Relaxed structures: Fm-3m PbS(100) on Fm-3m AgCl(100)

4 cells of PbS(100) on 5 of AgCl(100), with [01-1] along [01-3]; the film is strained by +3.5% and +3.5% in the plane and −0.9% along its normal. The learned potential PET-MAD placed the film on the substrate, for up to three pairs of terminations. DFT then relaxed up to 6 Å on each side of the interface, with the rest of the substrate held and the rest of the film rigid, and the same atoms of each slab alone.

The interface (40 Ag, 40 Cl, 32 Pb and 32 S atoms), relaxed in r2SCAN+rVV10:
144
Lattice="3.8906 7.7811 0 -7.7811 3.8906 0 0 0 56" pbc="T T F"
Cl 0.009 0.025 6.563
Cl -3.882 3.916 6.563
Cl 0.009 3.916 6.563
Cl -3.882 7.806 6.563
Cl 0.009 7.806 6.563
Ag -1.936 1.965 6.773
Ag -5.827 5.856 6.773
Ag -1.936 5.856 6.773
Ag 1.954 5.856 6.773
Ag -1.936 9.746 6.773
Ag -7.759 3.911 9.342
Ag -3.868 3.911 9.342
Ag 0.022 3.911 9.342
Ag -3.868 7.801 9.342
Ag 0.022 7.801 9.342
Cl -1.923 1.969 9.471
Cl -5.814 5.86 9.471
Cl -1.923 5.86 9.471
Cl 1.968 5.86 9.471
Cl -1.923 9.75 9.471
Cl 0 0 12.191
Ag -1.945 1.945 12.191
Cl -3.891 3.891 12.191
Cl 0 3.891 12.191
Ag -5.836 5.836 12.191
Ag -1.945 5.836 12.191
Ag 1.945 5.836 12.191
Cl -3.891 7.781 12.191
Cl 0 7.781 12.191
Ag -1.945 9.726 12.191
Ag 0 0 14.942
Cl -1.945 1.945 14.942
Ag -3.891 3.891 14.942
Ag 0 3.891 14.942
Cl -5.836 5.836 14.942
Cl -1.945 5.836 14.942
Cl 1.945 5.836 14.942
Ag -3.891 7.781 14.942
Ag 0 7.781 14.942
Cl -1.945 9.726 14.942
Cl 0 0 17.693
Ag -1.945 1.945 17.693
Cl -3.891 3.891 17.693
Cl 0 3.891 17.693
Ag -5.836 5.836 17.693
Ag -1.945 5.836 17.693
Ag 1.945 5.836 17.693
Cl -3.891 7.781 17.693
Cl 0 7.781 17.693
Ag -1.945 9.726 17.693
Ag 0 0 20.444
Cl -1.945 1.945 20.444
Ag -3.891 3.891 20.444
Ag 0 3.891 20.444
Cl -5.836 5.836 20.444
Cl -1.945 5.836 20.444
Cl 1.945 5.836 20.444
Ag -3.891 7.781 20.444
Ag 0 7.781 20.444
Cl -1.945 9.726 20.444
Cl -3.9 3.92 23.099
Ag 1.924 5.864 23.122
Ag -1.847 1.96 23.171
Ag -5.964 5.86 23.181
Ag -1.948 5.974 23.171
Ag -1.961 9.64 23.175
Cl -0.046 4.004 23.267
Cl -4.005 7.773 23.29
Cl 0.085 7.846 23.271
Cl -3.866 11.589 23.294
Ag -3.891 3.938 25.708
Cl -1.773 2.22 25.882
Cl -6.028 5.628 25.905
Cl 1.912 5.863 25.903
Cl -2.173 6.063 25.885
Cl -1.697 9.591 25.89
Ag -4.237 7.647 26.225
Ag -0.178 4.257 26.282
Ag 0.31 7.985 26.331
Ag -3.725 11.373 26.286
Pb -3.802 4.243 28.712
Pb -0.258 1.983 28.776
S -4.657 6.921 28.844
Pb -2.083 8.043 28.786
S -1.047 4.722 28.87
S 1.03 8.655 28.871
S -3.176 10.676 28.858
Pb 1.906 5.951 28.979
S -4.006 3.995 31.537
S 0.055 1.98 31.647
Pb -1.015 4.987 31.686
Pb -4.952 6.85 31.681
S -1.891 7.817 31.652
Pb 0.836 8.791 31.681
Pb -2.953 10.88 31.671
S 1.818 5.916 31.783
Pb -0.051 2.011 34.688
Pb -3.942 3.956 34.688
S -1.024 4.929 34.688
Pb 1.894 5.901 34.688
S -4.915 6.874 34.688
Pb -1.997 7.847 34.688
S 0.921 8.819 34.688
S -2.969 10.764 34.688
S -0.051 2.011 37.632
S -3.942 3.956 37.632
Pb -1.024 4.929 37.632
S 1.894 5.901 37.632
Pb -4.915 6.874 37.632
S -1.997 7.847 37.632
Pb 0.921 8.819 37.632
Pb -2.969 10.764 37.632
Pb -0.051 2.011 40.576
Pb -3.942 3.956 40.576
S -1.024 4.929 40.576
Pb 1.894 5.901 40.576
S -4.915 6.874 40.576
Pb -1.997 7.847 40.576
S 0.921 8.819 40.576
S -2.969 10.764 40.576
S -0.051 2.011 43.52
S -3.942 3.956 43.52
Pb -1.024 4.929 43.52
S 1.894 5.901 43.52
Pb -4.915 6.874 43.52
S -1.997 7.847 43.52
Pb 0.921 8.819 43.52
Pb -2.969 10.764 43.52
Pb -0.051 2.011 46.622
Pb -3.941 3.956 46.622
Pb 1.894 5.902 46.622
Pb -1.996 7.847 46.622
S -1.006 4.879 46.658
S -4.897 6.824 46.658
S 0.939 8.77 46.658
S -2.951 10.715 46.658
S -0.019 1.863 49.371
S -3.909 3.808 49.371
Pb -1.054 5.057 49.4
S 1.927 5.753 49.371
Pb -4.944 7.002 49.4
S -1.964 7.699 49.371
Pb 0.892 8.947 49.4
Pb -2.999 10.893 49.4

The strained slab of Fm-3m PbS(100) alone (32 Pb and 32 S atoms), relaxed in r2SCAN+rVV10:
64
Lattice="3.8906 7.7811 0 -7.7811 3.8906 0 0 0 33.6" pbc="T T F"
Pb -0.226 2.092 6.507
Pb -3.881 4.113 6.507
S -1.185 4.738 6.544
Pb 1.957 6.059 6.505
S -4.699 6.809 6.543
Pb -2.171 7.928 6.506
S 1.137 8.755 6.544
S -3.133 10.577 6.544
S -0.004 1.991 9.267
S -3.982 3.899 9.263
Pb -1.038 4.961 9.3
S 1.853 5.843 9.262
Pb -4.953 6.906 9.3
S -1.95 7.828 9.262
Pb 0.885 8.851 9.3
Pb -2.982 10.796 9.298
Pb -0.074 2.035 12.383
Pb -3.964 3.981 12.383
S -1.047 4.954 12.383
Pb 1.871 5.926 12.383
S -4.937 6.899 12.383
Pb -2.019 7.871 12.383
S 0.899 8.844 12.383
S -2.992 10.789 12.383
S -0.074 2.035 15.327
S -3.964 3.981 15.327
Pb -1.047 4.954 15.327
S 1.871 5.926 15.327
Pb -4.937 6.899 15.327
S -2.019 7.871 15.327
Pb 0.899 8.844 15.327
Pb -2.992 10.789 15.327
Pb -0.074 2.035 18.271
Pb -3.964 3.981 18.271
S -1.047 4.954 18.271
Pb 1.871 5.926 18.271
S -4.937 6.899 18.271
Pb -2.019 7.871 18.271
S 0.899 8.844 18.271
S -2.992 10.789 18.271
S -0.074 2.035 21.215
S -3.964 3.981 21.215
Pb -1.047 4.954 21.215
S 1.871 5.926 21.215
Pb -4.937 6.899 21.215
S -2.019 7.871 21.215
Pb 0.899 8.844 21.215
Pb -2.992 10.789 21.215
Pb -0.073 2.036 24.318
Pb -3.964 3.981 24.318
Pb 1.872 5.926 24.318
Pb -2.019 7.872 24.318
S -1.029 4.904 24.354
S -4.919 6.849 24.354
S 0.917 8.795 24.354
S -2.974 10.74 24.354
S -0.041 1.888 27.067
S -3.932 3.833 27.067
Pb -1.076 5.082 27.095
S 1.904 5.778 27.067
Pb -4.967 7.027 27.095
S -1.986 7.723 27.067
Pb 0.869 8.972 27.095
Pb -3.021 10.918 27.095
